Relaxed surfaces of TaSe2 (P63mc)

Miller indices refer to the conventional cell with roughly a = 3.5 Å, c = 26.9 Å. A slab's termination, or an adsorbate's site, needn't be the most stable one. Unless it was free, the lattice is the bulk crystal's, which may come from another functional.

A (0001) slab (8 Se and 4 Ta atoms), relaxed in RPBE with the first 8 atoms held:
12
Lattice="3.4473 0 0 -1.7236 2.9854 0 0 0 37.357" pbc="T T F"
Se 0 0 10.811
Se 0 1.99 13.796
Ta 1.724 0.995 15.476
Se 0 1.99 17.159
Se 0 0 20.198
Ta 0 1.99 21.882
Se 0 0 23.559
Se 1.724 0.995 26.544
Se 0 0 7.413
Ta 1.724 0.995 9.118
Ta 0 1.99 28.238
Se 1.724 0.995 29.942

A (0001) slab (8 Se and 4 Ta atoms), relaxed in RPBE with the first 9 atoms held:
12
Lattice="3.4473 0 0 -1.7236 2.9854 0 0 0 37.357" pbc="T T F"
Se 0 0 6.163
Ta 1.724 0.995 7.868
Se 0 0 9.561
Se 0 1.99 12.546
Ta 1.724 0.995 14.226
Se 0 1.99 15.909
Se 0 0 18.948
Ta 0 1.99 20.632
Se 0 0 22.309
Se 1.724 0.995 27.467
Ta 0 1.99 29.163
Se 1.724 0.995 30.86

A (0001) slab with H added as an adsorbate (1 H, 24 Se and 12 Ta atoms), relaxed in RPBE with the first 27 atoms held:
37
Lattice="0 5.9708 0 -5.1709 2.9854 0 0 0 37.357" pbc="T T F"
Se -1.724 0.995 6.165
Se -3.447 3.981 6.165
Se 0 3.981 6.165
Ta -3.447 1.99 7.869
Ta 0 1.99 7.869
Ta -1.724 4.976 7.869
Se -1.724 0.995 9.563
Se -3.447 3.981 9.563
Se 0 3.981 9.563
Se 0 0 12.548
Se -1.724 2.985 12.548
Se -3.447 5.971 12.548
Ta -3.447 1.99 14.225
Ta 0 1.99 14.225
Ta -1.724 4.976 14.225
Se 0 0 15.909
Se -1.724 2.985 15.909
Se -3.447 5.971 15.909
Se -3.447 1.99 18.948
Se 0 1.99 18.948
Se -1.724 4.976 18.948
Ta -1.724 0.995 20.631
Ta -3.447 3.981 20.631
Ta 0 3.981 20.631
Se -3.447 1.99 22.311
Se 0 1.99 22.311
Se -1.724 4.976 22.311
Se -0.086 0.207 27.33
Se -1.79 3.191 27.335
Se -3.495 6.178 27.331
Ta -1.79 1.228 29.05
Ta -3.539 4.168 29.014
Ta -0.041 4.168 29.014
Se -0.026 0.179 30.738
Se -3.553 6.15 30.738
Se -1.79 3.336 30.78
H -1.787 1.582 30.893

A (0001) slab with H added as an adsorbate (1 H, 24 Se and 12 Ta atoms), relaxed in RPBE with the first 27 atoms held:
37
Lattice="0 5.9708 0 -5.1709 2.9854 0 0 0 37.357" pbc="T T F"
Se 0 0 6.163
Se -1.724 2.985 6.163
Se -3.447 5.971 6.163
Ta -1.724 0.995 7.868
Ta -3.447 3.981 7.868
Ta 0 3.981 7.868
Se 0 0 9.561
Se -1.724 2.985 9.561
Se -3.447 5.971 9.561
Se -3.447 1.99 12.546
Se 0 1.99 12.546
Se -1.724 4.976 12.546
Ta -1.724 0.995 14.226
Ta -3.447 3.981 14.226
Ta 0 3.981 14.226
Se -3.447 1.99 15.909
Se 0 1.99 15.909
Se -1.724 4.976 15.909
Se 0 0 18.948
Se -1.724 2.985 18.948
Se -3.447 5.971 18.948
Ta -3.447 1.99 20.632
Ta 0 1.99 20.632
Ta -1.724 4.976 20.632
Se 0 0 22.309
Se -1.724 2.985 22.309
Se -3.447 5.971 22.309
Se -1.765 1.019 27.542
Se 0 3.933 27.542
Se -3.406 4.004 27.542
H 0 0 29.255
Ta 0 1.93 29.257
Ta -3.5 2.02 29.257
Ta -1.671 5.006 29.257
Se -1.762 1.017 30.972
Se 0 3.936 30.972
Se -3.409 4.003 30.972

A (0001) slab with OH added as an adsorbate (1 H, 1 O, 24 Se and 12 Ta atoms), relaxed in RPBE with the first 27 atoms held:
38
Lattice="0 5.9708 0 -5.1709 2.9854 0 0 0 37.357" pbc="T T F"
Se 0 0 6.163
Se -1.724 2.985 6.163
Se -3.447 5.971 6.163
Ta -1.724 0.995 7.868
Ta -3.447 3.981 7.868
Ta 0 3.981 7.868
Se 0 0 9.561
Se -1.724 2.985 9.561
Se -3.447 5.971 9.561
Se -3.447 1.99 12.546
Se 0 1.99 12.546
Se -1.724 4.976 12.546
Ta -1.724 0.995 14.226
Ta -3.447 3.981 14.226
Ta 0 3.981 14.226
Se -3.447 1.99 15.909
Se 0 1.99 15.909
Se -1.724 4.976 15.909
Se 0 0 18.948
Se -1.724 2.985 18.948
Se -3.447 5.971 18.948
Ta -3.447 1.99 20.632
Ta 0 1.99 20.632
Ta -1.724 4.976 20.632
Se 0 0 22.309
Se -1.724 2.985 22.309
Se -3.447 5.971 22.309
Se -5.126 6.782 27.456
Se -1.68 6.784 27.456
Se -3.406 3.801 27.637
Ta -0.065 1.869 29.195
Ta -1.573 4.854 29.188
Ta -3.404 7.661 29.188
Se -3.407 3.807 30.673
Se -5.127 6.786 30.938
Se -1.683 6.785 30.936
O -3.482 3.859 32.525
H -2.585 3.604 32.819

A (0001) slab with OH added as an adsorbate (1 H, 1 O, 24 Se and 12 Ta atoms), relaxed in RPBE with the first 27 atoms held:
38
Lattice="0 5.9708 0 -5.1709 2.9854 0 0 0 37.357" pbc="T T F"
Se 0 0 6.163
Se -1.724 2.985 6.163
Se -3.447 5.971 6.163
Ta -1.724 0.995 7.868
Ta -3.447 3.981 7.868
Ta 0 3.981 7.868
Se 0 0 9.561
Se -1.724 2.985 9.561
Se -3.447 5.971 9.561
Se -3.447 1.99 12.546
Se 0 1.99 12.546
Se -1.724 4.976 12.546
Ta -1.724 0.995 14.226
Ta -3.447 3.981 14.226
Ta 0 3.981 14.226
Se -3.447 1.99 15.909
Se 0 1.99 15.909
Se -1.724 4.976 15.909
Se 0 0 18.948
Se -1.724 2.985 18.948
Se -3.447 5.971 18.948
Ta -3.447 1.99 20.632
Ta 0 1.99 20.632
Ta -1.724 4.976 20.632
Se 0 0 22.309
Se -1.724 2.985 22.309
Se -3.447 5.971 22.309
Se -1.783 1.029 27.324
Se 0 3.912 27.324
Se -3.388 4.015 27.324
Ta -3.321 1.917 29.113
Ta 0 2.137 29.113
Ta -1.85 4.903 29.113
O 0 0 29.254
H 0 0 30.252
Se -1.853 1.07 30.963
Se 0 3.831 30.963
Se -3.318 4.055 30.963

A (0001) slab (24 Se and 12 Ta atoms), relaxed in RPBE with the first 27 atoms held:
36
Lattice="0 5.9708 0 -5.1709 2.9854 0 0 0 37.357" pbc="T T F"
Se -1.724 0.995 6.165
Se -3.447 3.981 6.165
Se 0 3.981 6.165
Ta -3.447 1.99 7.869
Ta 0 1.99 7.869
Ta -1.724 4.976 7.869
Se -1.724 0.995 9.563
Se -3.447 3.981 9.563
Se 0 3.981 9.563
Se 0 0 12.548
Se -1.724 2.985 12.548
Se -3.447 5.971 12.548
Ta -3.447 1.99 14.225
Ta 0 1.99 14.225
Ta -1.724 4.976 14.225
Se 0 0 15.909
Se -1.724 2.985 15.909
Se -3.447 5.971 15.909
Se -3.447 1.99 18.948
Se 0 1.99 18.948
Se -1.724 4.976 18.948
Ta -1.724 0.995 20.631
Ta -3.447 3.981 20.631
Ta 0 3.981 20.631
Se -3.447 1.99 22.311
Se 0 1.99 22.311
Se -1.724 4.976 22.311
Se 0 0.097 27.391
Se -1.724 3.082 27.388
Se -3.447 6.068 27.388
Ta -1.724 1.093 29.083
Ta -3.447 4.079 29.083
Ta 0 4.075 29.084
Se 0 0.096 30.777
Se -1.724 3.082 30.779
Se -3.447 6.068 30.779

A (0001) slab (8 Se and 4 Ta atoms), relaxed in r2SCAN with the first 6 atoms held:
12
Lattice="3.4473 0 0 -1.7236 2.9854 0 0 0 37.3637" pbc="T T F"
Se 0 0 13.85
Ta 1.724 0.995 15.512
Se 0 0 17.165
Se 0 1.99 20.198
Ta 1.724 0.995 21.855
Se 0 1.99 23.514
Se 1.724 0.995 7.113
Ta 0 1.99 8.78
Se 1.724 0.995 10.442
Se 0 0 26.932
Ta 0 1.99 28.594
Se 0 0 30.259

A (0001) slab (8 Se and 4 Ta atoms), relaxed in r2SCAN with the first 6 atoms held:
12
Lattice="3.4473 0 0 -1.7236 2.9854 0 0 0 37.3637" pbc="T T F"
Se 1.724 0.995 5.863
Ta 0 1.99 7.53
Se 1.724 0.995 9.192
Se 0 0 12.6
Ta 1.724 0.995 14.262
Se 0 0 15.915
Se 0 1.99 19.304
Ta 1.724 0.995 20.967
Se 0 1.99 22.633
Se 0 0 26.034
Ta 0 1.99 27.697
Se 0 0 29.362

A (0001) slab with H added as an adsorbate (1 H, 32 Se and 16 Ta atoms), relaxed in r2SCAN with the first 24 atoms held:
49
Lattice="6.8945 0 0 -3.4473 5.9708 0 0 0 37.3637" pbc="T T F"
Se 0 0 5.854
Se 3.447 0 5.854
Se -1.724 2.985 5.854
Se 1.724 2.985 5.854
Ta 0 1.99 7.52
Ta 3.447 1.99 7.52
Ta -1.724 4.976 7.52
Ta 1.724 4.976 7.52
Se 0 0 9.182
Se 3.447 0 9.182
Se -1.724 2.985 9.182
Se 1.724 2.985 9.182
Se 0 1.99 12.599
Se 3.447 1.99 12.599
Se -1.724 4.976 12.599
Se 1.724 4.976 12.599
Ta 1.724 0.995 14.259
Ta 5.171 0.995 14.259
Ta 0 3.981 14.259
Ta 3.447 3.981 14.259
Se 0 1.99 15.915
Se 3.447 1.99 15.915
Se -1.724 4.976 15.915
Se 1.724 4.976 15.915
Se 0.015 0.009 19.239
Se 3.433 0.009 19.239
Se 1.724 2.968 19.239
Se -1.724 2.985 19.322
Ta 5.171 0.908 20.918
Ta 1.724 0.995 20.916
Ta 0.076 4.024 20.918
Ta 3.372 4.024 20.918
Se -1.724 2.985 22.523
Se 0.016 0.009 22.604
Se 3.432 0.009 22.604
Se 1.724 2.967 22.604
Se 5.171 0.974 25.895
Se 0.019 3.991 25.895
Se 3.429 3.991 25.895
Se 1.724 0.995 26.097
Ta -0.148 2.076 27.591
Ta 3.595 2.076 27.591
Ta -1.724 4.805 27.591
Ta 1.724 4.976 27.582
Se 1.724 0.995 29.066
Se 5.171 0.973 29.301
Se 0.019 3.992 29.301
Se 3.428 3.992 29.301
H 1.724 0.995 30.546

A (0001) slab with H added as an adsorbate (1 H, 32 Se and 16 Ta atoms), relaxed in r2SCAN with the first 24 atoms held:
49
Lattice="6.8945 0 0 -3.4473 5.9708 0 0 0 37.3637" pbc="T T F"
Se 1.724 0.995 5.863
Se 5.171 0.995 5.863
Se 0 3.981 5.863
Se 3.447 3.981 5.863
Ta 0 1.99 7.53
Ta 3.447 1.99 7.53
Ta -1.724 4.976 7.53
Ta 1.724 4.976 7.53
Se 1.724 0.995 9.192
Se 5.171 0.995 9.192
Se 0 3.981 9.192
Se 3.447 3.981 9.192
Se 0 0 12.6
Se 3.447 0 12.6
Se -1.724 2.985 12.6
Se 1.724 2.985 12.6
Ta 1.724 0.995 14.262
Ta 5.171 0.995 14.262
Ta 0 3.981 14.262
Ta 3.447 3.981 14.262
Se 0 0 15.915
Se 3.447 0 15.915
Se -1.724 2.985 15.915
Se 1.724 2.985 15.915
Se 0.015 1.982 19.245
Se 3.432 1.982 19.245
Se -1.724 4.993 19.245
Se 1.724 4.976 19.329
Ta 1.724 0.995 20.925
Ta 5.171 1.085 20.927
Ta -0.078 3.936 20.927
Ta 3.525 3.936 20.927
Se 1.724 4.976 22.529
Se 0.015 1.982 22.612
Se 3.433 1.982 22.612
Se -1.724 4.993 22.612
Se -1.724 2.985 26.035
Se 1.724 3.022 25.963
Se 0.031 5.953 25.963
Se 3.416 5.953 25.963
H 1.724 0.995 27.656
Ta 0.055 1.958 27.658
Ta 3.392 1.958 27.658
Ta -1.724 5.039 27.658
Ta 1.724 4.976 27.658
Se -1.724 2.985 29.284
Se 1.724 3.02 29.356
Se 0.03 5.953 29.356
Se 3.417 5.953 29.356

A (0001) slab with S added as an adsorbate (1 S, 32 Se and 16 Ta atoms), relaxed in r2SCAN with the first 24 atoms held:
49
Lattice="6.8945 0 0 -3.4473 5.9708 0 0 0 37.3637" pbc="T T F"
Se 1.724 0.995 5.863
Se 5.171 0.995 5.863
Se 0 3.981 5.863
Se 3.447 3.981 5.863
Ta 0 1.99 7.53
Ta 3.447 1.99 7.53
Ta -1.724 4.976 7.53
Ta 1.724 4.976 7.53
Se 1.724 0.995 9.192
Se 5.171 0.995 9.192
Se 0 3.981 9.192
Se 3.447 3.981 9.192
Se 0 0 12.6
Se 3.447 0 12.6
Se -1.724 2.985 12.6
Se 1.724 2.985 12.6
Ta 1.724 0.995 14.262
Ta 5.171 0.995 14.262
Ta 0 3.981 14.262
Ta 3.447 3.981 14.262
Se 0 0 15.915
Se 3.447 0 15.915
Se -1.724 2.985 15.915
Se 1.724 2.985 15.915
Se 0 2.009 19.226
Se -1.708 4.966 19.226
Se 1.708 4.966 19.226
Se 3.447 1.99 19.308
Ta 1.648 0.951 20.905
Ta 5.247 0.951 20.905
Ta 0 3.981 20.909
Ta 3.447 4.068 20.905
Se 3.447 1.99 22.508
Se 0 2.006 22.592
Se -1.71 4.968 22.592
Se 1.71 4.968 22.592
Se 3.447 0.029 25.913
Se 1.749 2.971 25.913
Se 5.146 2.971 25.913
Se 0 0 26.116
Ta 3.447 1.99 27.623
Ta 0 2.148 27.606
Ta -1.587 4.897 27.606
Ta 1.587 4.897 27.606
Se 0 0 29.119
Se 3.447 0.016 29.319
Se 1.737 2.977 29.319
Se 5.157 2.977 29.319
S 0 0 31.217

A (0001) slab with N added as an adsorbate (1 N, 24 Se and 12 Ta atoms), relaxed in RPBE with the first 27 atoms held:
37
Lattice="0 5.9708 0 -5.1709 2.9854 0 0 0 37.357" pbc="T T F"
Se 0 0 6.163
Se -1.724 2.985 6.163
Se -3.447 5.971 6.163
Ta -1.724 0.995 7.868
Ta -3.447 3.981 7.868
Ta 0 3.981 7.868
Se 0 0 9.561
Se -1.724 2.985 9.561
Se -3.447 5.971 9.561
Se -3.447 1.99 12.546
Se 0 1.99 12.546
Se -1.724 4.976 12.546
Ta -1.724 0.995 14.226
Ta -3.447 3.981 14.226
Ta 0 3.981 14.226
Se -3.447 1.99 15.909
Se 0 1.99 15.909
Se -1.724 4.976 15.909
Se 0 0 18.948
Se -1.724 2.985 18.948
Se -3.447 5.971 18.948
Ta -3.447 1.99 20.632
Ta 0 1.99 20.632
Ta -1.724 4.976 20.632
Se 0 0 22.309
Se -1.724 2.985 22.309
Se -3.447 5.971 22.309
Se -1.68 1.002 27.616
Se -3.42 4.015 27.616
Se -5.159 6.973 27.614
Ta -3.42 2.006 29.274
Ta -5.143 4.992 29.322
Ta -1.695 4.991 29.322
Se -1.599 0.954 31.108
Se -0.067 3.942 31.112
Se -3.42 4.109 31.108
N -3.421 2.005 31.379

A (0001) slab with N added as an adsorbate (1 N, 24 Se and 12 Ta atoms), relaxed in RPBE with the first 27 atoms held:
37
Lattice="0 5.9708 0 -5.1709 2.9854 0 0 0 37.357" pbc="T T F"
Se 0 0 6.163
Se -1.724 2.985 6.163
Se -3.447 5.971 6.163
Ta -1.724 0.995 7.868
Ta -3.447 3.981 7.868
Ta 0 3.981 7.868
Se 0 0 9.561
Se -1.724 2.985 9.561
Se -3.447 5.971 9.561
Se -3.447 1.99 12.546
Se 0 1.99 12.546
Se -1.724 4.976 12.546
Ta -1.724 0.995 14.226
Ta -3.447 3.981 14.226
Ta 0 3.981 14.226
Se -3.447 1.99 15.909
Se 0 1.99 15.909
Se -1.724 4.976 15.909
Se 0 0 18.948
Se -1.724 2.985 18.948
Se -3.447 5.971 18.948
Ta -3.447 1.99 20.632
Ta 0 1.99 20.632
Ta -1.724 4.976 20.632
Se 0 0 22.309
Se -1.724 2.985 22.309
Se -3.447 5.971 22.309
Se -1.81 1.045 27.566
Se 0 3.881 27.566
Se -3.361 4.031 27.566
N 0 0 29.327
Ta -3.392 1.958 29.35
Ta 0 2.054 29.35
Ta -1.779 4.944 29.35
Se -1.801 1.04 31.136
Se 0 3.891 31.136
Se -3.369 4.025 31.136

A (0001) slab with C added as an adsorbate (1 C, 24 Se and 12 Ta atoms), relaxed in RPBE with the first 27 atoms held:
37
Lattice="0 5.9708 0 -5.1709 2.9854 0 0 0 37.357" pbc="T T F"
Se 0 0 6.163
Se -1.724 2.985 6.163
Se -3.447 5.971 6.163
Ta -1.724 0.995 7.868
Ta -3.447 3.981 7.868
Ta 0 3.981 7.868
Se 0 0 9.561
Se -1.724 2.985 9.561
Se -3.447 5.971 9.561
Se -3.447 1.99 12.546
Se 0 1.99 12.546
Se -1.724 4.976 12.546
Ta -1.724 0.995 14.226
Ta -3.447 3.981 14.226
Ta 0 3.981 14.226
Se -3.447 1.99 15.909
Se 0 1.99 15.909
Se -1.724 4.976 15.909
Se 0 0 18.948
Se -1.724 2.985 18.948
Se -3.447 5.971 18.948
Ta -3.447 1.99 20.632
Ta 0 1.99 20.632
Ta -1.724 4.976 20.632
Se 0 0 22.309
Se -1.724 2.985 22.309
Se -3.447 5.971 22.309
Se -1.724 1.037 27.395
Se -3.483 3.96 27.395
Se -5.135 6.945 27.395
Ta -1.724 4.976 28.993
Ta -3.447 1.99 29.13
Ta 0 1.99 29.13
Se -1.724 1.008 30.932
Se -3.458 3.974 30.932
Se -5.16 6.96 30.932
C -1.724 4.976 31.123

A (0001) slab with C added as an adsorbate (1 C, 24 Se and 12 Ta atoms), relaxed in RPBE with the first 27 atoms held:
37
Lattice="0 5.9708 0 -5.1709 2.9854 0 0 0 37.357" pbc="T T F"
Se 0 0 6.163
Se -1.724 2.985 6.163
Se -3.447 5.971 6.163
Ta -1.724 0.995 7.868
Ta -3.447 3.981 7.868
Ta 0 3.981 7.868
Se 0 0 9.561
Se -1.724 2.985 9.561
Se -3.447 5.971 9.561
Se -3.447 1.99 12.546
Se 0 1.99 12.546
Se -1.724 4.976 12.546
Ta -1.724 0.995 14.226
Ta -3.447 3.981 14.226
Ta 0 3.981 14.226
Se -3.447 1.99 15.909
Se 0 1.99 15.909
Se -1.724 4.976 15.909
Se 0 0 18.948
Se -1.724 2.985 18.948
Se -3.447 5.971 18.948
Ta -3.447 1.99 20.632
Ta 0 1.99 20.632
Ta -1.724 4.976 20.632
Se 0 0 22.309
Se -1.724 2.985 22.309
Se -3.447 5.971 22.309
Se -3.447 4.172 27.339
Se -1.721 1.206 27.506
Se -0.003 4.191 27.506
Ta 0 2.092 29.213
Ta -3.447 2.473 29.214
Ta -1.724 5.077 29.213
C -3.447 6.44 29.209
Se -1.72 1.206 30.919
Se -0.003 4.191 30.919
Se -3.447 4.174 31.088

A (0001) slab with O added as an adsorbate (1 O, 24 Se and 12 Ta atoms), relaxed in RPBE with the first 27 atoms held:
37
Lattice="0 5.9708 0 -5.1709 2.9854 0 0 0 37.357" pbc="T T F"
Se 0 0 6.163
Se -1.724 2.985 6.163
Se -3.447 5.971 6.163
Ta -1.724 0.995 7.868
Ta -3.447 3.981 7.868
Ta 0 3.981 7.868
Se 0 0 9.561
Se -1.724 2.985 9.561
Se -3.447 5.971 9.561
Se -3.447 1.99 12.546
Se 0 1.99 12.546
Se -1.724 4.976 12.546
Ta -1.724 0.995 14.226
Ta -3.447 3.981 14.226
Ta 0 3.981 14.226
Se -3.447 1.99 15.909
Se 0 1.99 15.909
Se -1.724 4.976 15.909
Se 0 0 18.948
Se -1.724 2.985 18.948
Se -3.447 5.971 18.948
Ta -3.447 1.99 20.632
Ta 0 1.99 20.632
Ta -1.724 4.976 20.632
Se 0 0 22.309
Se -1.724 2.985 22.309
Se -3.447 5.971 22.309
Se -0.01 3.115 27.3
Se -1.713 6.1 27.3
Se -3.447 2.933 27.38
Ta -5.068 4.144 28.937
Ta -1.827 4.144 28.937
Ta -3.447 6.839 29.143
Se -0.246 3.053 30.685
Se -1.478 6.039 30.685
O -3.447 1.999 30.811
Se -3.447 3.804 30.959

A (0001) slab with O added as an adsorbate (1 O, 24 Se and 12 Ta atoms), relaxed in RPBE with the first 27 atoms held:
37
Lattice="0 5.9708 0 -5.1709 2.9854 0 0 0 37.357" pbc="T T F"
Se 0 0 6.163
Se -1.724 2.985 6.163
Se -3.447 5.971 6.163
Ta -1.724 0.995 7.868
Ta -3.447 3.981 7.868
Ta 0 3.981 7.868
Se 0 0 9.561
Se -1.724 2.985 9.561
Se -3.447 5.971 9.561
Se -3.447 1.99 12.546
Se 0 1.99 12.546
Se -1.724 4.976 12.546
Ta -1.724 0.995 14.226
Ta -3.447 3.981 14.226
Ta 0 3.981 14.226
Se -3.447 1.99 15.909
Se 0 1.99 15.909
Se -1.724 4.976 15.909
Se 0 0 18.948
Se -1.724 2.985 18.948
Se -3.447 5.971 18.948
Ta -3.447 1.99 20.632
Ta 0 1.99 20.632
Ta -1.724 4.976 20.632
Se 0 0 22.309
Se -1.724 2.985 22.309
Se -3.447 5.971 22.309
Se -1.64 0.947 27.461
Se -3.363 3.932 27.461
Se -5.087 6.918 27.622
Ta -3.281 1.99 29.198
Ta -5.087 4.831 29.198
Ta -1.723 4.975 29.198
Se -5.087 6.918 30.773
Se -1.64 0.947 30.934
Se -3.364 3.932 30.934
O -5.086 6.917 32.447

A (0001) slab with O added as an adsorbate (1 O, 24 Se and 12 Ta atoms), relaxed in RPBE with the first 27 atoms held:
37
Lattice="0 5.9708 0 -5.1709 2.9854 0 0 0 37.357" pbc="T T F"
Se 0 0 6.163
Se -1.724 2.985 6.163
Se -3.447 5.971 6.163
Ta -1.724 0.995 7.868
Ta -3.447 3.981 7.868
Ta 0 3.981 7.868
Se 0 0 9.561
Se -1.724 2.985 9.561
Se -3.447 5.971 9.561
Se -3.447 1.99 12.546
Se 0 1.99 12.546
Se -1.724 4.976 12.546
Ta -1.724 0.995 14.226
Ta -3.447 3.981 14.226
Ta 0 3.981 14.226
Se -3.447 1.99 15.909
Se 0 1.99 15.909
Se -1.724 4.976 15.909
Se 0 0 18.948
Se -1.724 2.985 18.948
Se -3.447 5.971 18.948
Ta -3.447 1.99 20.632
Ta 0 1.99 20.632
Ta -1.724 4.976 20.632
Se 0 0 22.309
Se -1.724 2.985 22.309
Se -3.447 5.971 22.309
Se -1.89 1.091 27.432
Se 0 3.789 27.432
Se -3.281 4.076 27.432
O 0 0 29.116
Ta -3.423 1.976 29.216
Ta 0 2.018 29.216
Ta -1.748 4.962 29.216
Se -1.843 1.064 30.999
Se 0 3.842 30.999
Se -3.327 4.05 30.999

A (0001) slab with N added as an adsorbate (1 N, 32 Se and 16 Ta atoms), relaxed in r2SCAN with the first 24 atoms held:
49
Lattice="6.8945 0 0 -3.4473 5.9708 0 0 0 37.3637" pbc="T T F"
Se 1.724 0.995 5.863
Se 5.171 0.995 5.863
Se 0 3.981 5.863
Se 3.447 3.981 5.863
Ta 0 1.99 7.53
Ta 3.447 1.99 7.53
Ta -1.724 4.976 7.53
Ta 1.724 4.976 7.53
Se 1.724 0.995 9.192
Se 5.171 0.995 9.192
Se 0 3.981 9.192
Se 3.447 3.981 9.192
Se 0 0 12.6
Se 3.447 0 12.6
Se -1.724 2.985 12.6
Se 1.724 2.985 12.6
Ta 1.724 0.995 14.262
Ta 5.171 0.995 14.262
Ta 0 3.981 14.262
Ta 3.447 3.981 14.262
Se 0 0 15.915
Se 3.447 0 15.915
Se -1.724 2.985 15.915
Se 1.724 2.985 15.915
Se 0.009 1.995 19.2
Se 3.454 1.98 19.288
Se -1.706 4.986 19.284
Se 1.718 4.986 19.288
Ta 1.66 1.034 20.925
Ta 5.25 1.041 20.925
Ta 0.002 3.906 20.925
Ta 3.455 3.985 20.927
Se 3.453 1.98 22.568
Se -1.705 4.986 22.572
Se 1.717 4.986 22.568
Se 0.009 1.995 22.652
Se 3.45 0.002 25.959
Se 1.751 3.001 26.005
Se 5.153 3.002 26.006
Se 3.452 5.947 26.006
Ta 0.004 1.993 27.61
Ta 3.452 1.919 27.665
Ta -1.656 5.015 27.667
Ta 1.664 5.015 27.665
Se 3.451 0.002 29.386
Se 1.815 3.038 29.389
Se 5.093 3.033 29.396
Se 3.449 5.88 29.396
N -0.001 1.99 29.668

A (0001) slab with N added as an adsorbate (1 N, 32 Se and 16 Ta atoms), relaxed in r2SCAN with the first 24 atoms held:
49
Lattice="6.8945 0 0 -3.4473 5.9708 0 0 0 37.3637" pbc="T T F"
Se 0 0 5.854
Se 3.447 0 5.854
Se -1.724 2.985 5.854
Se 1.724 2.985 5.854
Ta 0 1.99 7.52
Ta 3.447 1.99 7.52
Ta -1.724 4.976 7.52
Ta 1.724 4.976 7.52
Se 0 0 9.182
Se 3.447 0 9.182
Se -1.724 2.985 9.182
Se 1.724 2.985 9.182
Se 0 1.99 12.599
Se 3.447 1.99 12.599
Se -1.724 4.976 12.599
Se 1.724 4.976 12.599
Ta 1.724 0.995 14.259
Ta 5.171 0.995 14.259
Ta 0 3.981 14.259
Ta 3.447 3.981 14.259
Se 0 1.99 15.915
Se 3.447 1.99 15.915
Se -1.724 4.976 15.915
Se 1.724 4.976 15.915
Se 1.739 2.977 19.246
Se 5.156 2.977 19.246
Se 3.447 5.937 19.245
Se 0 5.955 19.329
Ta 1.647 1.022 20.927
Ta 5.248 1.022 20.927
Ta 0 3.876 20.927
Ta 3.447 3.965 20.924
Se 0 5.954 22.531
Se 1.739 2.977 22.611
Se 5.155 2.977 22.611
Se 3.447 5.936 22.613
Se 1.746 0.946 26.017
Se 5.148 0.946 26.017
Se 3.447 3.946 25.972
Se 0 3.97 26.017
Ta 0 1.953 27.62
Ta 3.447 2.027 27.677
Ta -1.786 4.904 27.678
Ta 1.786 4.904 27.678
Se 1.807 0.912 29.406
Se 5.088 0.912 29.406
Se 3.447 3.945 29.397
Se 0 4.037 29.408
N 0 1.955 29.679

A (0001) slab with N added as an adsorbate (1 N, 32 Se and 16 Ta atoms), relaxed in r2SCAN with the first 24 atoms held:
49
Lattice="6.8945 0 0 -3.4473 5.9708 0 0 0 37.3637" pbc="T T F"
Se 1.724 0.995 5.863
Se 5.171 0.995 5.863
Se 0 3.981 5.863
Se 3.447 3.981 5.863
Ta 0 1.99 7.53
Ta 3.447 1.99 7.53
Ta -1.724 4.976 7.53
Ta 1.724 4.976 7.53
Se 1.724 0.995 9.192
Se 5.171 0.995 9.192
Se 0 3.981 9.192
Se 3.447 3.981 9.192
Se 0 0 12.6
Se 3.447 0 12.6
Se -1.724 2.985 12.6
Se 1.724 2.985 12.6
Ta 1.724 0.995 14.262
Ta 5.171 0.995 14.262
Ta 0 3.981 14.262
Ta 3.447 3.981 14.262
Se 0 0 15.915
Se 3.447 0 15.915
Se -1.724 2.985 15.915
Se 1.724 2.985 15.915
Se 0 2.006 19.246
Se -1.71 4.968 19.246
Se 1.71 4.968 19.246
Se 3.447 1.99 19.337
Ta 1.646 0.95 20.93
Ta 5.249 0.95 20.93
Ta 0 3.981 20.922
Ta 3.447 4.07 20.93
Se 3.447 1.99 22.535
Se 0 2.009 22.612
Se -1.708 4.966 22.612
Se 1.708 4.966 22.612
Se 0 0 25.915
Se 3.447 0.072 25.905
Se 1.786 2.949 25.905
Se 5.108 2.949 25.905
Ta 0 1.96 27.62
Ta 3.447 1.99 27.61
N 0 3.981 27.619
Ta -1.75 4.991 27.62
Ta 1.75 4.991 27.62
Se 0 0 29.329
Se 3.447 0.078 29.325
Se 1.791 2.947 29.325
Se 5.104 2.947 29.325
